Relaxed crystal structures

MnFeCo4 (P3m1), relaxed in r2SCAN:
{"group": "P3m1", "cell": {"a": 4.023, "c": 4.914}, "sites": [["Mn", "1a", 0, 0, 0], ["Fe", "1c", "2/3", "1/3", 0.3289], ["Co", "1b", "1/3", "2/3", 0.6683], ["Co", "1a", 0, 0, 0.4999], ["Co", "1c", "2/3", "1/3", 0.8259], ["Co", "1b", "1/3", "2/3", 0.1715]]}
